Relaxed structures from a DFT study of Cl on O's site in amorphous In-Ga oxide (In:Ga = 1:2)

They can include metastable forms and reference structures, such as a clean host or a free molecule. Learned potentials proposed many of the starting structures, and made any amorphous part.

A periodic cell (ClGa48In24O107, charge +1), relaxed in r2SCAN:
180
Lattice="13.0655 0 0 0 13.0655 0 0 0 13.0655" pbc="T T T"
O 11.822 0.211 0.103
O 4.281 7.654 0.099
O 7.36 8.922 0.239
Ga 1.849 10.035 0.424
O 7.441 4.115 0.49
O 12.245 8.066 0.509
Ga 7.543 2.278 0.572
O 3.818 2.606 0.667
O 9.342 2.021 0.916
O 1.222 0.723 1.007
O 11.697 5.253 1.04
O 2.863 5.663 1.097
Ga 0.593 5.173 1.228
O 6.609 6.57 1.32
In 3.342 0.463 1.359
O 11.313 10.912 1.378
O 7.88 12.146 1.385
O 1.899 8.531 1.499
Ga 12.749 12.221 1.509
Ga 3.205 3.955 1.743
O 11.813 2.459 1.767
Ga 3.318 7.37 1.805
O 1.3 11.229 1.824
O 1.383 3.665 1.891
Ga 7.532 5.164 2.011
Ga 9.511 11.283 2.039
O 6.599 1.755 2.142
Ga 7.261 8.469 2.063
O 5.614 9.43 2.05
Ga 12.833 8.023 2.284
O 4.969 12.397 2.326
Ga 10.399 1.496 2.397
O 8.882 9.651 2.512
O 0.602 6.411 2.611
Ga 6.733 12.993 2.615
Ga 10.917 5.665 2.718
In 0.599 1.982 2.763
O 9.209 5.099 2.76
O 11.084 7.501 2.939
O 10.068 12.798 2.916
O 12.712 0.045 3.11
Ga 4.84 10.673 3.105
O 2.635 1.062 3.266
O 4.144 3.646 3.335
O 4.224 6.916 3.253
Ga 5.863 2.885 3.453
O 7.942 7.504 3.475
Ga 1.578 10.425 3.459
O 6.853 4.394 3.574
O 0.138 9.265 3.575
Ga 9.614 8.368 3.818
O 11.843 4.728 3.995
O 3.283 10.161 3.968
O 10.11 2.073 4.161
O 7.623 12.722 4.173
In 0.563 5.78 4.603
O 12.796 2.083 4.74
In 8.305 5.616 4.699
O 5.605 10.963 4.738
O 5.498 1.67 4.817
O 1.668 4.059 4.787
Ga 0.006 0.166 4.919
In 9.607 0.219 4.949
Ga 3.451 4.053 5.04
Ga 3.953 6.992 5.008
O 10.258 9.724 4.959
O 0.916 11.396 4.967
In 3.458 0.78 5.108
Ga 11.173 3.364 5.053
In 12.166 10.275 5.116
O 2.126 7.117 5.274
O 9.708 7.054 5.297
Ga 7.204 11.449 5.495
O 9.551 4.247 5.788
O 4.432 5.345 5.894
O 11.646 12.441 5.875
O 4.912 8.219 5.964
O 7.552 9.604 5.965
O 1.447 0.625 6.058
In 4.239 10.17 6.112
O 7.027 6.341 6.185
O 3.285 2.629 6.302
O 12.609 6.506 6.26
O 8.986 11.846 6.285
Ga 6.53 1.578 6.356
O 8.416 1.54 6.507
In 0.962 2.757 6.452
Ga 6.66 8.1 6.53
O 3.753 12.31 6.521
Ga 10.777 6.771 6.695
O 6.793 3.547 6.812
O 12.046 3.545 6.76
O 12.973 9.436 6.827
O 6.626 12.675 6.84
In 9.343 9.843 6.934
In 1.412 7.94 7.009
In 1.696 11.698 7.024
Ga 8.644 3.341 7.055
Ga 5.923 5.173 7.12
O 2.543 9.776 7.345
O 1.444 4.674 7.557
O 5.394 1.427 7.83
O 10.419 8.248 7.782
Ga 11.644 12.368 7.828
Ga 12.812 5.36 7.915
Ga 4.065 2.606 7.997
O 5.14 10.589 8.042
Ga 5.141 12.47 7.955
O 10.956 5.62 8.124
In 8.516 13.002 8.051
O 10.824 10.735 8.232
O 10.552 0.682 8.264
O 3.074 7.261 8.309
O 6.989 8.293 8.336
Ga 11.938 9.161 8.308
O 0.27 12.067 8.424
O 0.32 1.975 8.47
In 11.448 2.636 8.601
O 4.218 4.304 8.575
Ga 2.712 5.483 8.637
O 0.228 7.149 8.635
O 9.471 3.291 8.717
O 6.438 5.665 8.834
Cl 2.956 0.743 8.871
O 8.245 11.095 8.922
In 3.202 9.072 9.474
O 7.737 1.122 9.596
Ga 7.554 7.078 9.61
In 6.539 10.023 9.552
O 12.414 4.353 9.706
O 5.413 12.605 9.844
Ga 1.203 1.519 9.938
O 12.689 9.382 9.947
Ga 10.824 5.605 9.994
O 9.074 6.189 10.082
O 2.463 10.962 10.082
Ga 8.807 2.463 10.245
O 2.004 5.348 10.301
In 9.745 10.622 10.317
In 5.706 4.467 10.352
Ga 0.315 7.695 10.411
O 8.166 8.87 10.546
In 0.393 11.306 10.475
Ga 6.187 1.059 10.586
O 11.395 11.932 10.594
O 4.977 2.46 10.652
O 4.875 9.434 10.697
O 2.091 2.76 11.005
O 7.581 3.594 10.958
O 11.851 6.848 11.03
O 0.772 0.245 11.114
Ga 0.699 4.203 11.093
O 1.975 8.076 11.096
O 10.267 1.829 11.203
In 4.048 11.694 11.261
O 6.79 6.497 11.384
Ga 10.607 0.064 11.736
O 10.463 4.689 11.741
O 9.061 12.114 11.805
Ga 3.635 2.23 11.927
In 8.454 5.265 11.948
O 4.546 5.154 11.959
In 2.734 6.327 12.035
O 10.283 9.498 12.015
O 12.823 2.84 12.078
O 6.102 11.303 12.071
O 3.696 0.413 12.325
Ga 8.75 8.445 12.251
O 6.924 1.033 12.37
O 0.781 5.47 12.499
O 0.328 10.492 12.503
Ga 0.28 1.181 12.614
Ga 7.472 12.301 12.665
Ga 5.643 6.392 12.844
Ga 11.288 6.564 12.782
In 5.339 9.539 12.94
In 10.968 3.128 13.005
O 9.456 6.901 12.98
Ga 11.753 9.773 13.029
O 3.495 10.656 13.06

A periodic cell (ClGa48In24O107, charge +1), relaxed in HSE06:
180
Lattice="13.0655 0 0 0 13.0655 0 0 0 13.0655" pbc="T T T"
O 11.847 0.186 0.097
O 4.291 7.669 0.099
O 7.349 8.908 0.233
Ga 1.833 10.031 0.41
O 7.475 4.11 0.487
O 12.226 8.067 0.515
Ga 7.555 2.276 0.585
O 3.811 2.623 0.667
O 9.349 2.019 0.934
O 1.263 0.77 1.001
O 11.695 5.265 1.044
O 2.89 5.668 1.094
Ga 0.573 5.165 1.243
O 6.607 6.563 1.318
In 3.362 0.501 1.372
O 11.28 10.906 1.356
O 7.877 12.159 1.393
O 1.893 8.532 1.488
Ga 12.704 12.197 1.515
O 11.817 2.446 1.748
Ga 3.204 3.966 1.751
Ga 3.319 7.379 1.793
O 1.26 11.225 1.798
O 1.388 3.686 1.932
Ga 7.538 5.165 2.003
Ga 9.495 11.288 2.04
Ga 7.261 8.478 2.064
O 5.63 9.459 2.052
O 6.601 1.762 2.15
Ga 12.841 8.025 2.279
O 4.971 12.409 2.34
Ga 10.409 1.495 2.403
O 8.877 9.655 2.513
O 0.6 6.413 2.617
Ga 6.732 13.002 2.623
In 0.605 1.971 2.738
Ga 10.92 5.674 2.721
O 9.208 5.128 2.765
O 11.092 7.505 2.94
O 10.069 12.795 2.92
O 12.72 0.044 3.096
Ga 4.844 10.685 3.117
O 2.649 1.063 3.276
O 4.148 3.662 3.341
O 4.199 6.963 3.264
Ga 1.575 10.448 3.441
Ga 5.865 2.896 3.461
O 7.947 7.516 3.473
O 6.868 4.394 3.565
O 0.143 9.279 3.558
Ga 9.621 8.368 3.805
O 11.844 4.734 3.994
O 3.275 10.203 3.957
O 10.133 2.055 4.169
O 7.62 12.711 4.177
In 0.564 5.79 4.607
O 12.822 2.085 4.712
In 8.31 5.629 4.695
O 5.502 1.684 4.825
O 1.672 4.089 4.822
O 5.605 10.95 4.755
Ga 0.002 0.174 4.909
In 9.595 0.213 4.944
O 10.282 9.727 4.938
Ga 11.173 3.369 5.041
Ga 3.453 4.063 5.045
Ga 3.95 7.004 5.018
O 0.908 11.401 4.96
In 3.455 0.79 5.116
In 12.188 10.262 5.111
O 2.126 7.114 5.307
O 9.717 7.055 5.294
Ga 7.193 11.456 5.514
O 9.542 4.242 5.774
O 4.442 5.351 5.894
O 11.648 12.442 5.865
O 4.911 8.232 5.97
O 7.559 9.613 5.996
O 1.442 0.626 6.052
In 4.239 10.18 6.129
O 7.03 6.349 6.176
O 3.281 2.632 6.292
O 12.611 6.486 6.262
O 8.983 11.851 6.289
Ga 6.53 1.587 6.364
In 0.956 2.759 6.441
O 8.414 1.539 6.508
Ga 6.659 8.105 6.531
O 3.751 12.325 6.523
O 12.038 3.514 6.741
Ga 10.789 6.767 6.691
O 6.803 3.551 6.817
O 12.97 9.411 6.815
O 6.63 12.693 6.849
In 9.377 9.845 6.885
Ga 8.651 3.335 7.048
In 1.43 7.954 7.03
In 1.699 11.71 7.009
Ga 5.941 5.178 7.113
O 2.544 9.795 7.347
O 1.437 4.655 7.581
O 5.382 1.44 7.825
O 10.431 8.258 7.755
Ga 11.643 12.364 7.81
Ga 12.822 5.369 7.924
Ga 4.052 2.615 7.984
O 5.166 10.615 8.024
Ga 5.145 12.488 7.963
O 10.97 5.621 8.125
In 8.519 13.004 8.055
O 10.811 10.737 8.219
O 10.555 0.672 8.266
O 3.062 7.268 8.345
O 6.966 8.264 8.34
Ga 11.932 9.182 8.296
O 0.265 12.038 8.405
O 0.313 1.968 8.467
In 11.451 2.631 8.573
O 4.202 4.299 8.586
O 0.253 7.131 8.634
O 9.481 3.268 8.71
Ga 2.7 5.481 8.654
O 6.432 5.65 8.837
Cl 2.952 0.758 8.862
O 8.228 11.126 8.961
In 3.189 9.059 9.525
In 6.54 9.997 9.515
O 7.731 1.121 9.595
Ga 7.555 7.061 9.611
O 12.405 4.337 9.707
Ga 1.193 1.512 9.934
O 12.706 9.369 9.921
O 5.383 12.631 9.855
Ga 10.829 5.588 9.998
O 9.081 6.176 10.072
O 2.459 10.945 10.112
Ga 8.805 2.456 10.241
In 5.702 4.459 10.349
O 2.003 5.32 10.318
In 9.719 10.628 10.328
Ga 0.311 7.684 10.402
O 8.158 8.866 10.532
In 0.387 11.296 10.466
Ga 6.187 1.066 10.594
O 11.383 11.908 10.6
O 4.981 2.466 10.679
O 4.886 9.458 10.684
O 7.582 3.601 10.936
O 2.076 2.733 11.02
O 11.866 6.821 11.038
O 0.763 0.231 11.1
Ga 0.687 4.186 11.1
O 1.969 8.04 11.103
O 10.238 1.803 11.227
In 4.047 11.697 11.271
O 6.815 6.504 11.388
Ga 10.611 0.045 11.742
O 10.457 4.667 11.747
O 9.066 12.1 11.837
Ga 3.627 2.218 11.931
O 4.564 5.191 11.936
In 8.458 5.253 11.935
In 2.731 6.3 12.042
O 10.272 9.481 11.995
O 12.809 2.808 12.062
O 6.078 11.327 12.114
Ga 8.732 8.434 12.234
O 3.703 0.411 12.346
O 6.941 1.041 12.371
O 0.799 5.43 12.519
O 0.312 10.458 12.48
Ga 0.3 1.163 12.611
Ga 7.468 12.309 12.673
Ga 5.654 6.419 12.834
Ga 11.28 6.566 12.786
In 10.964 3.098 12.989
O 9.452 6.894 12.953
In 5.337 9.555 12.95
Ga 11.735 9.764 13.014
O 3.48 10.634 13.042

A periodic cell (Ga48In24O108), relaxed in r2SCAN:
180
Lattice="13.0655 0 0 0 13.0655 0 0 0 13.0655" pbc="T T T"
O 11.903 0.253 0.011
O 4.282 7.663 0.105
O 7.363 8.928 0.238
Ga 1.853 10.036 0.427
O 7.452 4.115 0.498
O 12.237 8.083 0.513
Ga 7.543 2.277 0.589
O 3.823 2.604 0.697
O 1.218 0.733 0.949
O 9.342 2.005 0.914
O 11.707 5.265 1.03
O 2.877 5.654 1.099
Ga 0.605 5.173 1.199
O 6.613 6.578 1.329
O 11.326 10.982 1.339
In 3.329 0.451 1.379
O 7.878 12.15 1.394
Ga 12.8 12.287 1.441
O 1.879 8.514 1.474
O 11.782 2.48 1.798
Ga 3.206 3.951 1.77
Ga 3.311 7.367 1.797
O 1.334 11.256 1.813
O 1.381 3.67 1.895
Ga 7.542 5.173 2.014
Ga 9.53 11.303 2.033
Ga 7.272 8.488 2.063
O 5.634 9.462 2.051
O 6.611 1.763 2.168
Ga 12.866 8.026 2.277
O 4.968 12.401 2.346
Ga 10.373 1.52 2.426
O 8.923 9.652 2.482
O 0.611 6.401 2.602
Ga 6.733 12.995 2.632
In 0.578 1.991 2.748
Ga 10.932 5.66 2.718
O 9.214 5.121 2.773
O 11.11 7.496 2.949
O 10.06 12.814 2.934
O 12.734 0.047 3.085
Ga 4.837 10.675 3.127
O 2.614 1.065 3.266
O 4.223 6.963 3.257
O 4.144 3.654 3.363
Ga 5.866 2.896 3.478
O 7.948 7.527 3.479
O 0.14 9.297 3.55
Ga 1.572 10.476 3.47
O 6.859 4.408 3.577
Ga 9.632 8.369 3.806
O 11.846 4.718 3.996
O 3.272 10.174 3.968
O 10.085 2.084 4.189
O 7.611 12.71 4.192
In 0.564 5.767 4.602
O 12.777 2.082 4.739
In 8.295 5.626 4.722
O 5.509 1.682 4.839
O 1.662 4.047 4.787
O 5.585 10.971 4.765
Ga 13.059 0.164 4.906
O 10.257 9.736 4.945
In 9.584 0.221 4.969
Ga 3.942 7.008 5.012
O 0.907 11.404 4.99
In 3.45 0.827 5.115
Ga 11.19 3.358 5.074
Ga 3.442 4.047 5.083
In 12.175 10.269 5.122
O 2.113 7.12 5.272
O 9.7 7.068 5.304
Ga 7.162 11.479 5.551
O 9.574 4.269 5.798
O 4.424 5.363 5.895
O 11.625 12.44 5.862
O 1.431 0.63 6.036
O 4.89 8.24 5.977
O 7.518 9.615 6.007
O 7.004 6.339 6.209
In 4.232 10.2 6.157
O 3.282 2.625 6.314
O 12.595 6.476 6.259
O 8.959 11.847 6.31
Ga 6.509 1.62 6.409
O 8.41 1.54 6.527
In 0.971 2.738 6.481
O 3.744 12.355 6.529
Ga 6.634 8.096 6.557
Ga 10.769 6.755 6.701
O 12.049 3.523 6.797
O 6.84 3.571 6.801
O 12.929 9.371 6.817
In 9.342 9.835 6.909
O 6.577 12.691 6.892
In 1.404 7.929 7.019
Ga 8.686 3.34 7.066
Ga 5.893 5.141 7.145
In 1.745 11.79 7.078
O 2.509 9.794 7.339
O 1.449 4.685 7.538
O 10.386 8.233 7.787
Ga 11.627 12.35 7.813
O 5.411 1.484 7.889
Ga 12.803 5.325 7.911
Ga 5.023 12.598 8.017
Ga 3.907 2.456 8.126
O 10.953 5.619 8.136
O 5.071 10.666 8.098
In 8.481 13.01 8.067
O 10.811 10.717 8.225
O 10.548 0.661 8.274
O 3.072 7.247 8.305
Ga 11.913 9.135 8.311
O 6.925 8.303 8.368
O 0.253 12.054 8.412
O 0.397 1.959 8.482
O 4.23 4.242 8.529
Ga 2.746 5.449 8.613
O 0.221 7.125 8.638
O 3.019 0.986 8.746
In 11.515 2.569 8.669
O 9.522 3.271 8.722
O 6.414 5.678 8.851
O 8.226 11.118 8.955
In 3.212 9.074 9.453
O 7.744 1.117 9.638
Ga 7.54 7.093 9.626
In 6.512 10.061 9.555
Ga 1.556 1.329 9.721
O 12.427 4.337 9.705
O 12.678 9.365 9.945
O 5.349 12.661 9.886
Ga 10.819 5.577 10.001
O 9.068 6.193 10.078
O 2.459 10.957 10.053
Ga 8.816 2.476 10.243
In 5.674 4.446 10.325
O 2.072 5.26 10.29
In 9.731 10.618 10.326
Ga 0.306 7.678 10.407
O 8.171 8.887 10.542
In 0.39 11.29 10.461
Ga 6.18 1.081 10.607
O 11.396 11.913 10.586
O 4.976 2.473 10.704
O 4.867 9.426 10.705
O 7.572 3.602 10.939
O 0.897 0.209 10.997
O 2.087 2.645 11.027
O 11.844 6.832 11.037
Ga 0.744 4.123 11.058
O 1.976 8.047 11.073
O 10.29 1.827 11.178
In 4.016 11.709 11.252
O 6.818 6.548 11.41
Ga 10.628 0.065 11.72
O 10.442 4.651 11.73
O 9.081 12.119 11.832
In 8.447 5.26 11.941
Ga 3.635 2.215 11.958
O 4.573 5.172 11.956
In 2.743 6.303 12.014
O 10.284 9.489 12.02
O 6.121 11.301 12.046
O 12.846 2.858 12.109
Ga 8.744 8.436 12.243
O 3.717 0.401 12.366
O 6.923 1.036 12.391
Ga 0.396 1.186 12.456
O 0.812 5.439 12.468
O 0.335 10.494 12.501
Ga 7.478 12.305 12.669
Ga 5.654 6.413 12.847
Ga 11.286 6.581 12.79
In 5.344 9.55 12.932
In 10.989 3.094 12.996
O 9.455 6.895 12.98
Ga 11.751 9.793 13.033
O 3.496 10.648 13.046

A periodic cell (Ga48In24O108), relaxed in HSE06:
180
Lattice="13.0655 0 0 0 13.0655 0 0 0 13.0655" pbc="T T T"
O 4.297 7.679 0.108
O 7.358 8.92 0.237
Ga 1.84 10.027 0.415
O 7.479 4.11 0.492
O 12.227 8.097 0.522
Ga 7.549 2.276 0.601
O 3.804 2.607 0.696
O 1.229 0.744 0.943
O 9.342 2.006 0.934
O 11.699 5.283 1.026
O 2.918 5.653 1.095
Ga 0.576 5.155 1.212
O 6.615 6.572 1.327
O 11.309 10.992 1.322
In 3.337 0.476 1.391
O 7.878 12.165 1.404
Ga 12.784 12.284 1.437
O 1.875 8.508 1.466
O 11.781 2.472 1.778
Ga 3.205 3.955 1.777
Ga 3.318 7.369 1.786
O 1.303 11.244 1.794
O 1.383 3.682 1.925
Ga 7.546 5.171 2.005
Ga 9.524 11.312 2.033
Ga 7.278 8.504 2.066
O 5.655 9.491 2.058
O 6.607 1.769 2.174
Ga 12.884 8.026 2.272
Ga 10.38 1.52 2.432
O 4.968 12.412 2.363
O 8.927 9.661 2.482
O 0.611 6.396 2.605
Ga 6.731 13.002 2.639
In 0.576 1.982 2.723
Ga 10.932 5.67 2.718
O 9.211 5.152 2.775
O 11.121 7.501 2.946
O 10.057 12.817 2.942
O 12.738 0.049 3.073
Ga 4.843 10.686 3.141
O 2.621 1.063 3.27
O 4.199 7.008 3.27
O 4.147 3.666 3.369
Ga 5.867 2.906 3.486
O 7.957 7.545 3.479
O 0.153 9.297 3.543
Ga 1.572 10.488 3.455
O 6.874 4.406 3.569
Ga 9.644 8.369 3.793
O 11.847 4.727 3.992
O 3.268 10.209 3.961
O 10.105 2.07 4.197
O 7.604 12.705 4.198
In 0.565 5.778 4.607
O 12.799 2.088 4.713
In 8.303 5.639 4.715
O 5.508 1.696 4.846
O 1.666 4.078 4.818
O 5.587 10.955 4.786
Ga 13.052 0.173 4.896
O 10.286 9.737 4.926
In 9.57 0.22 4.966
Ga 3.94 7.018 5.024
O 0.899 11.408 4.978
In 3.444 0.833 5.119
Ga 11.191 3.365 5.062
Ga 3.444 4.056 5.088
In 12.199 10.255 5.116
O 2.114 7.116 5.308
O 9.715 7.067 5.3
Ga 7.155 11.486 5.568
O 9.563 4.263 5.784
O 4.435 5.367 5.896
O 11.628 12.443 5.853
O 1.425 0.629 6.026
O 4.892 8.249 5.987
O 7.527 9.624 6.038
O 7.012 6.346 6.2
In 4.236 10.207 6.179
O 3.275 2.626 6.302
O 12.598 6.46 6.261
O 8.958 11.853 6.311
Ga 6.508 1.626 6.414
O 8.407 1.54 6.527
In 0.965 2.74 6.468
O 3.736 12.368 6.531
Ga 6.637 8.101 6.557
Ga 10.784 6.755 6.699
O 12.043 3.504 6.775
O 6.846 3.573 6.812
O 12.935 9.355 6.808
In 9.375 9.838 6.861
O 6.584 12.71 6.897
In 1.425 7.942 7.042
Ga 8.689 3.336 7.058
Ga 5.911 5.149 7.138
In 1.739 11.79 7.053
O 2.515 9.81 7.345
O 1.445 4.662 7.563
O 10.403 8.248 7.758
Ga 11.628 12.351 7.797
O 5.397 1.491 7.88
Ga 12.814 5.333 7.92
Ga 5.029 12.611 8.02
Ga 3.894 2.463 8.11
O 10.968 5.623 8.141
O 5.101 10.693 8.079
In 8.486 13.013 8.071
O 10.797 10.725 8.208
O 10.553 0.655 8.276
O 3.066 7.251 8.343
Ga 11.908 9.169 8.298
O 6.913 8.279 8.37
O 0.25 12.021 8.392
O 0.382 1.948 8.464
O 4.213 4.236 8.542
In 11.515 2.571 8.633
Ga 2.733 5.445 8.633
O 0.257 7.098 8.639
O 3.006 1.013 8.749
O 9.528 3.253 8.713
O 6.403 5.668 8.856
O 8.209 11.154 8.996
In 3.196 9.05 9.516
In 6.515 10.039 9.516
O 7.734 1.125 9.63
Ga 7.54 7.076 9.625
Ga 1.538 1.335 9.711
O 12.421 4.319 9.704
O 12.698 9.349 9.918
O 5.321 12.682 9.896
Ga 10.821 5.556 10.008
O 9.075 6.187 10.066
O 2.454 10.927 10.095
Ga 8.813 2.476 10.239
In 5.662 4.428 10.312
O 2.073 5.229 10.31
In 9.701 10.62 10.342
Ga 0.302 7.662 10.398
O 8.171 8.897 10.529
In 0.385 11.281 10.453
Ga 6.18 1.083 10.613
O 11.383 11.88 10.592
O 4.978 2.473 10.736
O 4.883 9.449 10.694
O 7.565 3.612 10.913
O 0.875 0.203 10.974
O 2.064 2.616 11.05
O 11.86 6.799 11.05
Ga 0.73 4.109 11.069
O 1.969 8.003 11.084
O 10.254 1.797 11.201
In 4.02 11.705 11.264
O 6.856 6.581 11.421
Ga 10.629 0.043 11.721
O 10.416 4.606 11.714
O 4.599 5.217 11.922
In 8.448 5.251 11.924
O 9.083 12.102 11.862
Ga 3.622 2.192 11.962
In 2.744 6.271 12.024
O 10.277 9.47 12.01
O 12.829 2.839 12.105
O 6.096 11.327 12.094
Ga 8.725 8.422 12.227
O 3.707 0.388 12.387
O 6.939 1.043 12.391
Ga 0.406 1.176 12.446
O 0.833 5.402 12.491
O 0.325 10.469 12.481
Ga 7.475 12.312 12.681
Ga 5.67 6.443 12.835
Ga 11.284 6.609 12.801
In 5.346 9.566 12.948
In 10.973 3.062 12.976
O 9.455 6.887 12.951
Ga 11.735 9.8 13.023
O 3.484 10.624 13.033
O 11.918 0.236 13.064

A periodic cell (ClGa48In24O107, charge -1), relaxed in r2SCAN:
180
Lattice="13.0655 0 0 0 13.0655 0 0 0 13.0655" pbc="T T T"
In 5.42 9.598 0.023
O 4.335 7.742 0.081
Ga 1.929 10.097 0.077
O 7.433 8.967 0.298
O 3.658 10.816 0.296
O 12.204 8.105 0.447
O 7.526 4.089 0.499
Ga 7.558 2.254 0.63
O 4.149 2.893 0.623
O 1.23 0.722 0.793
O 9.358 1.936 0.931
O 11.721 5.294 1.021
O 2.873 5.706 1.028
Ga 0.615 5.177 1.165
Ga 12.841 12.276 1.222
O 6.646 6.571 1.331
O 1.883 8.623 1.266
O 11.233 11.032 1.333
O 7.878 12.141 1.429
In 3.149 12.912 1.383
Ga 3.264 3.993 1.716
Ga 3.261 7.443 1.705
O 1.515 11.362 1.728
O 11.789 2.519 1.791
O 1.435 3.666 1.793
Ga 7.544 5.144 2.015
Ga 7.341 8.459 2.101
Ga 9.504 11.304 2.094
O 6.635 1.733 2.197
Ga 12.841 8.026 2.187
O 5.705 9.394 2.151
Ga 10.445 1.476 2.435
O 0.66 6.448 2.547
O 4.976 12.308 2.461
In 0.638 1.947 2.603
O 8.924 9.642 2.565
Ga 10.919 5.66 2.693
Ga 6.707 12.971 2.661
O 9.211 5.112 2.788
O 12.721 0.03 2.921
O 11.117 7.495 2.946
O 10.033 12.812 2.996
O 2.604 0.946 3.154
O 4.117 6.979 3.188
Ga 4.873 10.585 3.215
O 4.12 3.649 3.347
Ga 1.621 10.436 3.317
O 0.128 9.345 3.385
Ga 5.83 2.879 3.462
O 7.97 7.487 3.522
O 6.847 4.385 3.571
Ga 9.647 8.344 3.853
O 11.843 4.764 3.992
O 3.265 10.07 3.963
O 10.102 2.087 4.18
O 7.577 12.664 4.213
O 12.806 2.079 4.618
In 0.565 5.831 4.569
O 1.635 4.103 4.73
In 8.281 5.62 4.742
Ga 13.038 0.165 4.761
O 5.481 1.691 4.849
O 5.605 10.847 4.846
O 0.908 11.379 4.836
In 9.51 0.261 4.985
In 3.43 0.783 5.029
Ga 11.183 3.377 5.03
Ga 3.923 7 4.956
O 10.291 9.706 4.974
In 12.197 10.261 5.019
Ga 3.41 4.038 5.052
O 2.105 7.179 5.28
O 9.698 7.064 5.355
Ga 7.146 11.458 5.595
O 9.531 4.236 5.776
O 4.408 5.362 5.83
O 11.636 12.438 5.779
O 1.391 0.576 5.957
O 4.88 8.193 5.97
O 7.549 9.566 6.02
O 3.204 2.592 6.234
In 4.197 10.131 6.213
O 6.975 6.287 6.251
O 12.622 6.504 6.255
O 8.939 11.842 6.31
In 0.953 2.714 6.378
O 3.695 12.252 6.362
O 8.339 1.544 6.511
Ga 6.381 1.64 6.489
Ga 6.627 8.064 6.564
O 12.051 3.523 6.735
Ga 10.82 6.818 6.725
O 12.997 9.392 6.737
O 6.777 3.525 6.931
In 9.353 9.826 6.918
In 1.647 11.685 6.892
O 6.559 12.745 6.901
Ga 8.649 3.323 7.056
In 1.44 7.904 7.079
Ga 5.807 5.118 7.195
O 1.466 4.677 7.499
O 2.511 9.763 7.557
Ga 11.629 12.383 7.726
O 10.502 8.293 7.81
O 5.079 1.404 7.851
Ga 12.817 5.3 7.875
O 5.178 10.652 8.017
Ga 5.03 12.53 8.003
O 10.97 5.62 8.11
In 8.476 13.026 8.059
O 10.542 0.681 8.195
Ga 3.619 2.494 8.183
O 10.775 10.776 8.19
Ga 11.985 9.332 8.262
O 0.184 11.829 8.314
O 0.395 1.87 8.354
O 4.292 4.292 8.404
O 3.101 7.224 8.398
O 6.906 8.297 8.375
In 11.54 2.549 8.621
Ga 2.743 5.425 8.606
O 9.55 3.299 8.687
O 0.305 7.027 8.659
O 6.407 5.687 8.905
O 8.224 11.148 8.939
Cl 2.891 12.486 9.106
O 7.698 1.235 9.531
In 6.515 10.083 9.543
Ga 1.768 1.601 9.567
Ga 7.524 7.082 9.617
O 12.439 4.311 9.662
In 3.102 9.01 9.657
O 12.789 9.39 9.9
O 5.555 12.563 9.922
Ga 10.798 5.544 9.965
O 9.066 6.196 10.054
Ga 8.808 2.533 10.2
In 5.626 4.342 10.253
O 2.183 5.024 10.297
In 9.695 10.62 10.328
Ga 0.243 7.654 10.386
O 8.166 8.954 10.51
In 0.352 11.401 10.493
O 11.361 11.909 10.543
Ga 6.221 1.062 10.617
O 0.801 0.38 10.719
O 4.942 2.393 10.709
O 4.823 9.567 10.712
O 7.546 3.636 10.911
O 11.794 6.819 10.999
O 10.248 1.838 11.13
Ga 0.7 4.131 11.074
O 1.921 7.878 11.095
O 2.262 10.553 11.1
O 2.037 2.533 11.319
In 4.152 11.684 11.365
O 6.978 6.777 11.501
Ga 10.643 0.092 11.676
O 10.426 4.63 11.709
O 4.691 5.311 11.84
O 9.097 12.143 11.811
In 8.441 5.26 11.932
In 2.77 6.187 11.98
O 10.251 9.445 11.983
Ga 3.699 2.178 12.106
O 12.773 2.916 12.081
O 6.19 11.282 12.135
Ga 8.681 8.373 12.192
Ga 0.523 1.295 12.274
O 6.977 1.042 12.384
O 0.778 5.473 12.425
O 3.773 0.367 12.474
O 0.16 10.748 12.682
Ga 7.535 12.324 12.702
Ga 5.711 6.509 12.82
Ga 11.271 6.572 12.76
O 11.934 0.348 12.967
In 10.946 3.037 12.979
O 9.455 6.88 12.983
Ga 11.64 9.822 13.062
